Relaxed structures: Fd-3m Si(110) on Pnma CsPbBr3(010)

6 cells of Si(110) on 2 of CsPbBr3(010), with [1-10] along [001]; the film is strained by +3.5% and +3.4% in the plane and −1.6% along its normal. The learned potential PET-MAD placed the film on the substrate, for up to three pairs of terminations. DFT then relaxed up to 6 Å on each side of the interface, with the rest of the substrate held and the rest of the film rigid, and the same atoms of each slab alone.

The interface (Br48Cs16H12Pb16Si144), relaxed in r2SCAN+rVV10:
236
Lattice="7.9385 0 0 0 16.858 0 0 0 60.48" pbc="T T F"
Br 0.334 0.029 7.397
Br 3.622 4.257 7.402
Br 0.334 8.458 7.397
Br 3.622 12.686 7.402
Cs 7.91 3.66 7.684
Cs 4.011 7.874 7.685
Cs 7.91 12.089 7.684
Cs 4.011 16.303 7.685
Br 5.485 1.664 10.004
Br 6.424 5.88 10.006
Br 5.485 10.093 10.004
Br 6.424 14.309 10.006
Pb 3.96 4.213 10.325
Pb 0.011 8.424 10.321
Pb 3.96 12.642 10.325
Pb 0.011 16.853 10.321
Br 1.503 2.573 10.794
Br 2.468 6.785 10.794
Br 1.503 11.002 10.794
Br 2.468 15.214 10.794
Cs 3.791 0.582 13.356
Br 4.482 4.184 13.356
Cs 0.179 4.796 13.356
Br 7.426 8.398 13.356
Cs 3.791 9.011 13.356
Br 4.482 12.613 13.356
Cs 0.179 13.225 13.356
Br 7.426 16.827 13.356
Br 1.507 2.561 15.887
Br 2.463 6.776 15.887
Br 1.507 10.99 15.887
Br 2.463 15.204 15.887
Pb 0 0 16.295
Pb 3.969 4.215 16.295
Pb 0 8.429 16.295
Pb 3.969 12.643 16.295
Br 5.476 1.653 16.704
Br 6.432 5.868 16.704
Br 5.476 10.083 16.704
Br 6.432 14.297 16.704
Br 0.513 0.031 19.234
Cs 7.76 3.633 19.234
Br 3.457 4.245 19.234
Cs 4.148 7.847 19.234
Br 0.513 8.46 19.234
Cs 7.76 12.062 19.234
Br 3.457 12.674 19.234
Cs 4.148 16.276 19.234
Br 5.476 1.653 21.765
Br 6.432 5.868 21.765
Br 5.476 10.083 21.765
Br 6.432 14.297 21.765
Pb 0 0 22.174
Pb 3.969 4.215 22.174
Pb 0 8.429 22.174
Pb 3.969 12.643 22.174
Br 1.507 2.561 22.582
Br 2.463 6.776 22.582
Br 1.507 10.99 22.582
Br 2.463 15.204 22.582
Cs 3.799 9.017 24.843
Cs 3.969 0.546 24.936
Cs 0.075 13.361 24.876
Cs 0.034 4.73 24.967
Br 7.205 8.332 25.017
Br 7.639 0.055 25.163
Br 4.324 4.119 25.156
Br 4.422 12.845 25.187
Br 1.63 10.894 26.941
Br 1.962 6.918 27.192
Pb 0.069 8.756 28.128
Pb 3.876 11.929 28.365
Br 6.935 0.551 29.049
Br 1.088 3.539 29.047
Pb 3.773 4.924 28.951
Br 4.638 9.098 29.05
Pb 1.785 16.218 29.035
Br 7.012 11.932 29.052
Br 4.633 14.926 29.072
Br 6.644 5.987 29.155
Si 4.605 2.812 30.907
Si 0.975 8.305 30.884
Si 2.757 1.203 31.035
Si 2.878 6.774 31.006
Si 2.845 12.617 30.983
Si 1.053 14.237 31.008
Si 6.666 1.58 31.121
Si 6.982 12.91 31.149
Si 0.876 2.637 31.2
Si 6.885 7.078 31.233
Si 4.761 8.202 31.24
Si 4.803 13.944 31.239
Si 0.908 9.749 32.811
Si 6.896 11.199 32.842
Si 4.761 4.096 32.92
Si 0.871 4.223 32.946
Si 6.759 5.476 32.945
Si 4.84 9.889 32.886
Si 2.829 11.2 32.879
Si 6.815 16.844 32.905
Si 2.862 5.551 32.993
Si 0.875 15.464 32.994
Si 4.819 15.517 32.973
Si 2.818 16.832 33.017
Si 6.808 1.393 34.825
Si 0.853 2.758 34.824
Si 4.831 2.757 34.846
Si 2.843 7.021 34.83
Si 6.811 6.998 34.8
Si 0.858 8.398 34.781
Si 4.84 8.402 34.791
Si 2.834 12.615 34.797
Si 6.828 12.601 34.794
Si 0.848 13.996 34.836
Si 4.837 13.984 34.806
Si 2.85 1.41 34.864
Si 0.859 4.197 36.712
Si 4.829 4.197 36.712
Si 2.846 5.572 36.713
Si 6.815 5.572 36.713
Si 0.859 9.816 36.712
Si 4.829 9.816 36.712
Si 2.846 11.191 36.713
Si 6.815 11.191 36.713
Si 0.859 15.435 36.712
Si 4.829 15.435 36.712
Si 2.846 16.811 36.713
Si 6.815 16.811 36.713
Si 2.844 1.387 38.602
Si 6.813 1.387 38.602
Si 0.861 2.762 38.603
Si 4.831 2.762 38.603
Si 2.844 7.006 38.602
Si 6.813 7.006 38.602
Si 0.861 8.382 38.603
Si 4.831 8.382 38.603
Si 2.844 12.626 38.602
Si 6.813 12.626 38.602
Si 0.861 14.001 38.603
Si 4.831 14.001 38.603
Si 0.859 4.197 40.492
Si 4.829 4.197 40.492
Si 2.846 5.572 40.493
Si 6.815 5.572 40.493
Si 0.859 9.816 40.492
Si 4.829 9.816 40.492
Si 2.846 11.191 40.493
Si 6.815 11.191 40.493
Si 0.859 15.435 40.492
Si 4.829 15.435 40.492
Si 2.846 16.811 40.493
Si 6.815 16.811 40.493
Si 2.844 1.387 42.382
Si 6.813 1.387 42.382
Si 0.861 2.762 42.383
Si 4.831 2.762 42.383
Si 2.844 7.006 42.382
Si 6.813 7.006 42.382
Si 0.861 8.382 42.383
Si 4.831 8.382 42.383
Si 2.844 12.626 42.382
Si 6.813 12.626 42.382
Si 0.861 14.001 42.383
Si 4.831 14.001 42.383
Si 0.859 4.197 44.273
Si 4.829 4.197 44.273
Si 2.846 5.572 44.273
Si 6.815 5.572 44.273
Si 0.859 9.816 44.273
Si 4.829 9.816 44.273
Si 2.846 11.191 44.273
Si 6.815 11.191 44.273
Si 0.859 15.435 44.273
Si 4.829 15.435 44.273
Si 2.846 16.811 44.273
Si 6.815 16.811 44.273
Si 2.844 1.387 46.163
Si 6.813 1.387 46.163
Si 0.861 2.762 46.163
Si 4.831 2.762 46.163
Si 2.844 7.006 46.163
Si 6.813 7.006 46.163
Si 0.861 8.382 46.163
Si 4.831 8.382 46.163
Si 2.844 12.626 46.163
Si 6.813 12.626 46.163
Si 0.861 14.001 46.163
Si 4.831 14.001 46.163
Si 0.864 4.202 48.046
Si 4.833 4.202 48.046
Si 2.85 5.573 48.049
Si 6.819 5.573 48.049
Si 0.864 9.821 48.046
Si 4.833 9.821 48.046
Si 2.85 11.192 48.049
Si 6.819 11.192 48.049
Si 0.864 15.44 48.046
Si 4.833 15.44 48.046
Si 2.85 16.812 48.049
Si 6.819 16.812 48.049
Si 2.852 1.404 49.926
Si 6.822 1.404 49.926
Si 0.869 2.758 49.928
Si 4.838 2.758 49.928
Si 2.852 7.023 49.926
Si 6.822 7.023 49.926
Si 0.869 8.378 49.928
Si 4.838 8.378 49.928
Si 2.852 12.642 49.926
Si 6.822 12.642 49.926
Si 0.869 13.997 49.928
Si 4.838 13.997 49.928
Si 0.872 4.234 51.765
Si 4.841 4.234 51.765
Si 2.857 5.55 51.765
Si 6.827 5.55 51.765
Si 0.872 9.854 51.765
Si 4.841 9.854 51.765
Si 2.857 11.169 51.765
Si 6.827 11.169 51.765
Si 0.872 15.473 51.765
Si 4.841 15.473 51.765
Si 2.857 16.789 51.765
Si 6.827 16.789 51.765
H 2.858 0.722 53.035
H 6.827 0.722 53.035
H 0.875 3.442 53.034
H 4.844 3.442 53.034
H 2.858 6.341 53.035
H 6.827 6.341 53.035
H 0.875 9.061 53.034
H 4.844 9.061 53.034
H 2.858 11.96 53.035
H 6.827 11.96 53.035
H 0.875 14.68 53.034
H 4.844 14.68 53.034

The strained slab of Fd-3m Si(110) alone (H12Si144), relaxed in r2SCAN+rVV10:
156
Lattice="7.9385 0 0 0 16.858 0 0 0 35.84" pbc="T T F"
Si 0.857 2.808 6.907
Si 4.826 2.783 6.933
Si 0.857 8.426 6.909
Si 4.826 8.404 6.931
Si 0.857 14.047 6.907
Si 4.826 14.021 6.933
Si 2.832 1.71 7.536
Si 6.82 1.711 7.536
Si 2.833 7.33 7.537
Si 6.819 7.331 7.537
Si 2.832 12.948 7.535
Si 6.82 12.949 7.535
Si 0.857 4.164 8.842
Si 4.827 4.166 8.841
Si 0.857 9.784 8.842
Si 4.827 9.785 8.841
Si 0.858 15.403 8.842
Si 4.827 15.405 8.841
Si 2.842 5.471 8.871
Si 6.811 5.471 8.871
Si 2.843 11.09 8.871
Si 6.811 11.09 8.871
Si 2.842 16.709 8.871
Si 6.811 16.71 8.871
Si 2.843 1.398 10.73
Si 6.81 1.398 10.73
Si 0.857 2.766 10.742
Si 4.826 2.769 10.741
Si 2.843 7.018 10.73
Si 6.81 7.018 10.73
Si 0.857 8.386 10.742
Si 4.826 8.388 10.741
Si 2.843 12.637 10.73
Si 6.809 12.637 10.73
Si 0.857 14.005 10.742
Si 4.826 14.008 10.741
Si 0.855 4.2 12.634
Si 4.824 4.2 12.634
Si 2.842 5.575 12.634
Si 6.811 5.575 12.634
Si 0.855 9.819 12.634
Si 4.824 9.819 12.634
Si 2.842 11.194 12.634
Si 6.811 11.194 12.634
Si 0.855 15.439 12.634
Si 4.824 15.439 12.634
Si 2.842 16.814 12.634
Si 6.811 16.814 12.634
Si 2.84 1.39 14.524
Si 6.809 1.39 14.524
Si 0.857 2.765 14.524
Si 4.826 2.765 14.524
Si 2.84 7.01 14.524
Si 6.809 7.01 14.524
Si 0.857 8.385 14.524
Si 4.826 8.385 14.524
Si 2.84 12.629 14.524
Si 6.809 12.629 14.524
Si 0.857 14.004 14.524
Si 4.826 14.004 14.524
Si 0.855 4.2 16.414
Si 4.824 4.2 16.414
Si 2.842 5.575 16.414
Si 6.811 5.575 16.414
Si 0.855 9.819 16.414
Si 4.824 9.819 16.414
Si 2.842 11.194 16.414
Si 6.811 11.194 16.414
Si 0.855 15.439 16.414
Si 4.824 15.439 16.414
Si 2.842 16.814 16.414
Si 6.811 16.814 16.414
Si 2.84 1.39 18.304
Si 6.809 1.39 18.304
Si 0.857 2.765 18.304
Si 4.826 2.765 18.304
Si 2.84 7.01 18.304
Si 6.809 7.01 18.304
Si 0.857 8.385 18.304
Si 4.826 8.385 18.304
Si 2.84 12.629 18.304
Si 6.809 12.629 18.304
Si 0.857 14.004 18.304
Si 4.826 14.004 18.304
Si 0.855 4.2 20.194
Si 4.824 4.2 20.194
Si 2.842 5.575 20.194
Si 6.811 5.575 20.194
Si 0.855 9.819 20.194
Si 4.824 9.819 20.194
Si 2.842 11.194 20.194
Si 6.811 11.194 20.194
Si 0.855 15.439 20.194
Si 4.824 15.439 20.194
Si 2.842 16.814 20.194
Si 6.811 16.814 20.194
Si 2.84 1.39 22.084
Si 6.809 1.39 22.084
Si 0.857 2.765 22.084
Si 4.826 2.765 22.084
Si 2.84 7.01 22.084
Si 6.809 7.01 22.084
Si 0.857 8.385 22.084
Si 4.826 8.385 22.084
Si 2.84 12.629 22.084
Si 6.809 12.629 22.084
Si 0.857 14.004 22.084
Si 4.826 14.004 22.084
Si 0.859 4.205 23.967
Si 4.829 4.205 23.967
Si 2.846 5.576 23.97
Si 6.815 5.576 23.97
Si 0.859 9.824 23.967
Si 4.829 9.824 23.967
Si 2.846 11.196 23.97
Si 6.815 11.196 23.97
Si 0.859 15.444 23.967
Si 4.829 15.444 23.967
Si 2.846 16.815 23.97
Si 6.815 16.815 23.97
Si 2.848 1.407 25.848
Si 6.817 1.407 25.848
Si 0.865 2.762 25.849
Si 4.834 2.762 25.849
Si 2.848 7.026 25.848
Si 6.817 7.026 25.848
Si 0.865 8.381 25.849
Si 4.834 8.381 25.849
Si 2.848 12.646 25.848
Si 6.817 12.646 25.848
Si 0.865 14 25.849
Si 4.834 14 25.849
Si 0.867 4.237 27.687
Si 4.837 4.237 27.687
Si 2.853 5.553 27.686
Si 6.822 5.553 27.686
Si 0.867 9.857 27.687
Si 4.837 9.857 27.687
Si 2.853 11.173 27.686
Si 6.822 11.173 27.686
Si 0.867 15.476 27.687
Si 4.837 15.476 27.687
Si 2.853 16.792 27.686
Si 6.822 16.792 27.686
H 2.853 0.725 28.956
H 6.823 0.725 28.956
H 0.871 3.445 28.955
H 4.84 3.445 28.955
H 2.853 6.344 28.956
H 6.823 6.344 28.956
H 0.871 9.064 28.955
H 4.84 9.064 28.955
H 2.853 11.964 28.956
H 6.823 11.964 28.956
H 0.871 14.683 28.955
H 4.84 14.683 28.955

The interface (Br48Cs16H12Pb16Si144), relaxed in r2SCAN+rVV10:
236
Lattice="7.9385 0 0 0 16.858 0 0 0 60.48" pbc="T T F"
Br 1.505 2.503 7.328
Br 2.477 6.724 7.329
Br 1.505 10.932 7.328
Br 2.477 15.153 7.329
Pb 3.928 4.142 7.551
Pb 0.044 8.354 7.551
Pb 3.928 12.571 7.551
Pb 0.044 16.783 7.551
Br 5.606 1.722 8.11
Br 6.309 5.936 8.116
Br 5.606 10.151 8.11
Br 6.309 14.365 8.116
Br 0.515 0.004 10.377
Cs 7.768 3.653 10.428
Br 3.457 4.221 10.381
Cs 4.153 7.87 10.426
Br 0.515 8.433 10.377
Cs 7.768 12.082 10.428
Br 3.457 12.65 10.381
Cs 4.153 16.299 10.426
Br 5.476 1.653 12.973
Br 6.432 5.868 12.973
Br 5.476 10.083 12.973
Br 6.432 14.297 12.973
Pb 0 0 13.382
Pb 3.969 4.215 13.382
Pb 0 8.429 13.382
Pb 3.969 12.643 13.382
Br 1.507 2.561 13.79
Br 2.463 6.776 13.79
Br 1.507 10.99 13.79
Br 2.463 15.204 13.79
Cs 3.791 0.582 16.321
Br 4.482 4.184 16.321
Cs 0.179 4.796 16.321
Br 7.426 8.398 16.321
Cs 3.791 9.011 16.321
Br 4.482 12.613 16.321
Cs 0.179 13.225 16.321
Br 7.426 16.827 16.321
Br 1.507 2.561 18.852
Br 2.463 6.776 18.852
Br 1.507 10.99 18.852
Br 2.463 15.204 18.852
Pb 0 0 19.26
Pb 3.969 4.215 19.26
Pb 0 8.429 19.26
Pb 3.969 12.643 19.26
Br 5.476 1.653 19.668
Br 6.432 5.868 19.668
Br 5.476 10.083 19.668
Br 6.432 14.297 19.668
Br 0.513 0.031 22.199
Cs 7.76 3.633 22.199
Br 3.457 4.245 22.199
Cs 4.148 7.847 22.199
Br 0.513 8.46 22.199
Cs 7.76 12.062 22.199
Br 3.457 12.674 22.199
Cs 4.148 16.276 22.199
Br 5.645 10.116 24.668
Br 6.47 14.345 24.684
Br 5.433 1.564 24.901
Br 6.372 5.783 24.985
Pb 3.907 4.077 25.081
Pb 4.072 12.663 25.148
Pb 0.05 8.407 25.189
Br 1.747 10.78 25.185
Br 2.47 15.138 25.359
Pb 0.055 16.812 25.362
Br 2.469 6.628 25.619
Br 1.499 2.595 25.911
Cs 0.086 12.715 27.68
Cs 4.003 9.019 27.757
Br 4.293 12.597 28.006
Br 7.776 8.913 28.066
Cs 4.021 16.847 28.079
Br 7.707 16.287 28.161
Cs 0.19 5.145 28.255
Br 4.122 4.477 29.14
Si 2.144 1.944 30.902
Si 6.075 1.959 30.909
Si 2.127 7.57 31.005
Si 6.083 7.565 31.024
Si 2.115 13.278 31.051
Si 6.116 13.286 31.08
Si 4.106 3.292 31.197
Si 0.144 2.98 31.545
Si 0.136 8.682 31.568
Si 4.11 14.344 31.649
Si 4.112 8.629 31.667
Si 0.15 14.381 31.679
Si 2.144 0.697 32.908
Si 6.09 0.69 32.905
Si 4.107 4.847 32.938
Si 0.14 4.862 32.908
Si 2.13 6.186 32.926
Si 6.084 6.178 32.936
Si 0.148 10.52 32.945
Si 4.107 10.531 32.947
Si 2.123 11.847 32.927
Si 6.103 11.832 32.931
Si 4.111 16.217 32.959
Si 0.153 16.267 32.959
Si 2.139 2.036 34.841
Si 6.089 2.035 34.837
Si 0.145 3.384 34.821
Si 4.112 3.409 34.83
Si 2.126 7.612 34.815
Si 6.102 7.617 34.816
Si 0.148 8.99 34.818
Si 4.111 8.989 34.816
Si 2.125 13.254 34.821
Si 6.107 13.256 34.823
Si 4.114 14.625 34.799
Si 0.15 14.652 34.786
Si 2.136 0.586 36.723
Si 6.106 0.586 36.723
Si 0.15 4.83 36.722
Si 4.119 4.83 36.722
Si 2.136 6.205 36.723
Si 6.106 6.205 36.723
Si 0.15 10.449 36.722
Si 4.119 10.449 36.722
Si 2.136 11.824 36.723
Si 6.106 11.824 36.723
Si 0.15 16.068 36.722
Si 4.119 16.068 36.722
Si 2.135 2.02 38.612
Si 6.104 2.02 38.612
Si 0.152 3.395 38.613
Si 4.121 3.395 38.613
Si 2.135 7.639 38.612
Si 6.104 7.639 38.612
Si 0.152 9.014 38.613
Si 4.121 9.014 38.613
Si 2.135 13.259 38.612
Si 6.104 13.259 38.612
Si 0.152 14.634 38.613
Si 4.121 14.634 38.613
Si 2.136 0.586 40.503
Si 6.106 0.586 40.503
Si 0.15 4.83 40.502
Si 4.119 4.83 40.502
Si 2.136 6.205 40.503
Si 6.106 6.205 40.503
Si 0.15 10.449 40.502
Si 4.119 10.449 40.502
Si 2.136 11.824 40.503
Si 6.106 11.824 40.503
Si 0.15 16.068 40.502
Si 4.119 16.068 40.502
Si 2.135 2.02 42.393
Si 6.104 2.02 42.393
Si 0.152 3.395 42.393
Si 4.121 3.395 42.393
Si 2.135 7.639 42.393
Si 6.104 7.639 42.393
Si 0.152 9.014 42.393
Si 4.121 9.014 42.393
Si 2.135 13.259 42.393
Si 6.104 13.259 42.393
Si 0.152 14.634 42.393
Si 4.121 14.634 42.393
Si 2.136 0.586 44.283
Si 6.106 0.586 44.283
Si 0.15 4.83 44.283
Si 4.119 4.83 44.283
Si 2.136 6.205 44.283
Si 6.106 6.205 44.283
Si 0.15 10.449 44.283
Si 4.119 10.449 44.283
Si 2.136 11.824 44.283
Si 6.106 11.824 44.283
Si 0.15 16.068 44.283
Si 4.119 16.068 44.283
Si 2.135 2.02 46.173
Si 6.104 2.02 46.173
Si 0.152 3.395 46.173
Si 4.121 3.395 46.173
Si 2.135 7.639 46.173
Si 6.104 7.639 46.173
Si 0.152 9.014 46.173
Si 4.121 9.014 46.173
Si 2.135 13.259 46.173
Si 6.104 13.259 46.173
Si 0.152 14.634 46.173
Si 4.121 14.634 46.173
Si 2.14 0.587 48.059
Si 6.11 0.587 48.059
Si 0.154 4.835 48.056
Si 4.123 4.835 48.056
Si 2.14 6.206 48.059
Si 6.11 6.206 48.059
Si 0.154 10.454 48.056
Si 4.123 10.454 48.056
Si 2.14 11.825 48.059
Si 6.11 11.825 48.059
Si 0.154 16.073 48.056
Si 4.123 16.073 48.056
Si 2.143 2.037 49.936
Si 6.112 2.037 49.936
Si 0.159 3.391 49.938
Si 4.128 3.391 49.938
Si 2.143 7.656 49.936
Si 6.112 7.656 49.936
Si 0.159 9.011 49.938
Si 4.128 9.011 49.938
Si 2.143 13.275 49.936
Si 6.112 13.275 49.936
Si 0.159 14.63 49.938
Si 4.128 14.63 49.938
Si 2.148 0.564 51.775
Si 6.117 0.564 51.775
Si 0.162 4.867 51.775
Si 4.131 4.867 51.775
Si 2.148 6.183 51.775
Si 6.117 6.183 51.775
Si 0.162 10.487 51.775
Si 4.131 10.487 51.775
Si 2.148 11.803 51.775
Si 6.117 11.803 51.775
Si 0.162 16.106 51.775
Si 4.131 16.106 51.775
H 2.148 1.355 53.045
H 6.117 1.355 53.045
H 0.166 4.074 53.044
H 4.135 4.074 53.044
H 2.148 6.974 53.045
H 6.117 6.974 53.045
H 0.166 9.694 53.044
H 4.135 9.694 53.044
H 2.148 12.594 53.045
H 6.117 12.594 53.045
H 0.166 15.313 53.044
H 4.135 15.313 53.044
